Relaxed structures: P42/mnm IrO2(100) on Pm-3m SrTiO3(110)

3 cells of IrO2(100) on 2 of SrTiO3(110), with [01-1] along [1-10]; the film is strained by +0.9% and +0.8% in the plane and −1.1% along its normal. The learned potential PET-MAD placed the film on the substrate, for up to three pairs of terminations. DFT then relaxed up to 6 Å on each side of the interface, with the rest of the substrate held and the rest of the film rigid, and the same atoms of each slab alone.

The strained slab of P42/mnm IrO2(100) alone (18 Ir and 36 O atoms), relaxed in r2SCAN+rVV10:
54
Lattice="0 5.5182 0 -7.804 0 0 0 0 26.88" pbc="T T F"
O -4.121 0.631 6.986
O -1.52 2.471 6.986
O -6.723 4.311 6.986
Ir -2.427 0.996 7.904
Ir -7.63 2.836 7.904
Ir -5.029 4.675 7.904
O -0.59 1.157 8.713
O -5.792 2.996 8.713
O -3.191 4.836 8.713
O -5.799 0.25 9.284
O -3.197 2.089 9.284
O -0.596 3.929 9.284
Ir -7.612 0.051 10.109
Ir -5.011 1.89 10.109
Ir -2.409 3.73 10.109
O -6.809 1.672 10.959
O -4.208 3.511 10.959
O -1.607 5.35 10.959
O -4.203 0.744 11.485
O -1.601 2.584 11.485
O -6.804 4.423 11.485
Ir -2.409 0.967 12.334
Ir -7.611 2.807 12.334
Ir -5.01 4.646 12.334
O -0.613 1.188 13.179
O -5.816 3.028 13.179
O -3.215 4.867 13.179
O -5.817 0.267 13.698
O -3.215 2.107 13.698
O -0.614 3.946 13.698
Ir -7.614 0.045 14.544
Ir -5.013 1.884 14.544
Ir -2.411 3.724 14.544
O -6.805 1.66 15.408
O -4.204 3.499 15.408
O -1.602 5.339 15.408
O -4.202 0.737 15.901
O -1.6 2.576 15.901
O -6.803 4.416 15.901
Ir -2.41 0.961 16.773
Ir -7.612 2.8 16.773
Ir -5.011 4.64 16.773
O -0.622 1.192 17.646
O -5.825 3.032 17.646
O -3.223 4.871 17.646
O -5.813 0.252 18.133
O -3.212 2.091 18.133
O -0.611 3.931 18.133
Ir -7.638 0.073 18.984
Ir -5.037 1.912 18.984
Ir -2.436 3.752 18.984
O -6.645 1.427 19.982
O -4.043 3.267 19.982
O -1.442 5.106 19.982
